Relaxed crystal structures

Ca2La2MgTi3O12 (P1), relaxed in HSE06:
{"group": "P1", "cell": {"a": 5.458, "b": 5.53, "c": 7.74, "alpha": 89.84, "beta": 89.89, "gamma": 89.74}, "sites": [["Ca", "1a", 0, 0, 0], ["Ca", "1a", 0.4957, 0.417, 0.4816], ["La", "1a", 0.0097, 0.9322, 0.4809], ["La", "1a", 0.5154, 0.5005, 0.0031], ["Mg", "1a", 0.5042, 0.962, 0.2413], ["Ti", "1a", 0.0042, 0.4601, 0.2433], ["Ti", "1a", 0.0166, 0.4627, 0.7397], ["Ti", "1a", 0.5161, 0.9698, 0.7451], ["O", "1a", 0.0731, 0.4421, 0.9869], ["O", "1a", 0.2084, 0.1813, 0.2764], ["O", "1a", 0.2156, 0.1796, 0.703], ["O", "1a", 0.2836, 0.6615, 0.2822], ["O", "1a", 0.2822, 0.6687, 0.6987], ["O", "1a", 0.4227, 0.9401, 0.9795], ["O", "1a", 0.5727, 0.9801, 0.5037], ["O", "1a", 0.7188, 0.2433, 0.7829], ["O", "1a", 0.7256, 0.2565, 0.2076], ["O", "1a", 0.7886, 0.7456, 0.7829], ["O", "1a", 0.8036, 0.7422, 0.2011], ["O", "1a", 0.9234, 0.4741, 0.496]]}

NaLaTi2O6 (Pmn21), relaxed in HSE06:
{"group": "Pmn2_1", "cell": {"a": 7.689, "b": 5.468, "c": 5.44}, "sites": [["Na", "2a", 0, 0.7649, 0.997], ["La", "2a", 0, 0.2762, 0.5027], ["Ti", "4b", 0.748, 0.2446, 0.0047], ["O", "2a", 0, 0.2421, 0.0502], ["O", "2a", 0, 0.7412, 0.4351], ["O", "4b", 0.7796, 0.029, 0.7105], ["O", "4b", 0.7204, 0.4743, 0.262]]}
